Relaxed crystal structures

TlZrTe2 (P-3m1), relaxed in r2SCAN:
{"group": "P-3m1", "cell": {"a": 4.034, "c": 8.816}, "sites": [["Tl", "1a", 0, 0, 0], ["Zr", "1b", 0, 0, 0.5], ["Te", "2d", "1/3", "2/3", 0.2985]]}

Sc4Zr2Co2N (C2/m), relaxed in r2SCAN:
{"group": "C2/m", "cell": {"a": 11.027, "b": 3.256, "c": 8.914, "beta": 91.5}, "sites": [["Zr", "4i", 0.4289, 0, 0.2357], ["Sc", "4i", 0.1325, 0, 0.071], ["Sc", "4i", 0.138, 0, 0.4374], ["Co", "4i", 0.7571, 0, 0.2662], ["N", "2b", 0, 0.5, 0]]}

ZrTa2N (P4/nmm), relaxed in r2SCAN:
{"group": "P4/nmm", "origin": 2, "cell": {"a": 3.288, "c": 22.457}, "sites": [["Zr", "2c", 0.25, 0.25, 0.0529], ["Zr", "2c", 0.25, 0.25, 0.8461], ["N", "2c", 0.25, 0.25, 0.9501], ["N", "2c", 0.25, 0.25, 0.1499], ["Ta", "2c", 0.25, 0.25, 0.2452], ["Ta", "2c", 0.25, 0.25, 0.6856], ["Ta", "2c", 0.25, 0.25, 0.3881], ["Ta", "2c", 0.25, 0.25, 0.5369]]}

Zr2NiCu (P21/m), relaxed in r2SCAN:
{"group": "P2_1/m", "cell": {"a": 5.472, "b": 4.174, "c": 6.506, "beta": 113.68}, "sites": [["Zr", "2e", 0.18, 0.25, 0.4173], ["Zr", "2e", 0.7155, 0.25, 0.9168], ["Ni", "2e", 0.1593, 0.25, 0.8024], ["Cu", "2e", 0.6231, 0.25, 0.2916]]}
